Relaxed structures from a DFT study of the reaction Cl* + H* → HCl(g) (recombinative desorption) at two neighbouring top atoms (Ga-Cl and Ga-H) on otherwise H-covered GaN(0001)

They can include metastable forms and reference structures, such as a clean host or a free molecule. Learned potentials proposed many of the starting structures, and made any amorphous part.

A slab (B3ClF9Ga48H17N48), relaxed in r2SCAN+rVV10 with the first 45 atoms held:
126
Lattice="11.0051 0 0 -5.5026 9.5307 0 0 0 25" pbc="T T F"
F 3.091 1.156 6
F 8.459 2.099 6
F -0.544 3.099 6
F -2.412 4.332 6
F 2.956 5.276 6
F 4.958 6.276 6
F 3.091 7.509 6
F -2.546 8.453 6
F -0.544 9.453 6
B 3.668 0 6.457
B -1.834 3.177 6.457
B 3.668 6.354 6.457
H 9.171 0 6.987
H 0.917 1.588 6.987
H 6.42 1.588 6.987
H 3.668 3.177 6.987
H 0.917 4.765 6.987
H 6.42 4.765 6.987
H -1.834 6.354 6.987
H -4.585 7.942 6.987
H 0.917 7.942 6.987
N 3.668 0 7.997
N 9.171 0 7.997
N 0.917 1.588 7.997
N 6.42 1.588 7.997
N -1.834 3.177 7.997
N 3.668 3.177 7.997
N 0.917 4.765 7.997
N 6.42 4.765 7.997
N -1.834 6.354 7.997
N 3.668 6.354 7.997
N -4.585 7.942 7.997
N 0.917 7.942 7.997
Ga 1.834 0 8.635
Ga 7.337 0 8.635
Ga -0.917 1.588 8.635
Ga 4.586 1.588 8.635
Ga 1.834 3.177 8.635
Ga 7.337 3.177 8.635
Ga -0.917 4.765 8.635
Ga 4.585 4.765 8.635
Ga -3.668 6.354 8.635
Ga 1.834 6.354 8.635
Ga -0.917 7.942 8.635
Ga 4.585 7.942 8.635
N 1.83 0 10.579
N 7.337 -0.001 10.565
N -0.915 1.585 10.579
N 4.587 1.593 10.581
N 1.835 3.177 10.567
N 7.332 3.177 10.578
N -0.915 4.77 10.579
N 4.587 4.761 10.581
N -3.668 6.355 10.565
N 1.83 6.354 10.579
N -0.914 7.939 10.579
N 4.588 7.945 10.579
Ga 3.668 -0.001 11.224
Ga 9.17 -0.001 11.225
Ga 0.918 1.589 11.226
Ga 6.421 1.587 11.224
Ga -1.834 3.177 11.223
Ga 3.667 3.177 11.23
Ga 0.917 4.765 11.226
Ga 6.421 4.767 11.224
Ga -1.835 6.355 11.225
Ga 3.668 6.354 11.224
Ga -4.585 7.942 11.227
Ga 0.918 7.942 11.227
N 3.668 0 13.188
N 0.919 1.593 13.162
N 6.425 1.581 13.159
N -1.835 3.177 13.184
N 3.661 3.177 13.171
N 0.919 4.761 13.162
N 6.425 4.772 13.159
N -1.84 6.356 13.16
N 3.668 6.354 13.188
N -4.582 7.939 13.163
N 0.92 7.945 13.163
N 3.662 9.528 13.16
Ga 1.808 0.001 13.811
Ga 4.604 1.605 13.8
Ga 10.098 1.564 13.803
Ga 7.309 3.177 13.805
Ga 4.604 4.749 13.8
Ga -0.907 4.79 13.803
Ga 1.808 6.353 13.811
Ga -0.903 7.92 13.809
Ga 4.599 7.965 13.809
Ga 1.824 3.177 13.852
Ga -3.667 6.357 13.853
Ga 1.836 9.528 13.853
N 1.811 0.005 15.77
N 4.606 1.604 15.765
N 10.095 1.567 15.757
N 1.823 3.177 15.77
N 7.311 3.177 15.76
N 4.606 4.75 15.765
N -0.91 4.787 15.757
N 1.811 6.349 15.77
N -3.667 6.358 15.759
N -0.904 7.925 15.767
N 4.598 7.96 15.767
N 1.835 9.527 15.759
Ga 9.169 3.177 16.04
Ga 3.667 -0.001 16.06
Ga 3.667 6.355 16.06
Ga 3.647 3.177 16.419
Ga 9.145 -0.001 16.521
Ga 0.916 1.604 16.535
Ga 6.447 1.565 16.53
Ga 0.916 4.75 16.535
Ga 6.447 4.789 16.53
Ga -1.86 6.355 16.521
Ga -4.572 7.92 16.525
Ga 0.931 7.965 16.525
H 0.852 1.567 18.075
H 6.467 1.574 18.072
H 0.851 4.787 18.075
H 6.467 4.78 18.072
H -1.828 6.356 18.066
H -4.586 7.945 18.071
H 0.917 7.939 18.071
H 3.674 9.529 18.066
Cl 3.669 3.178 18.586
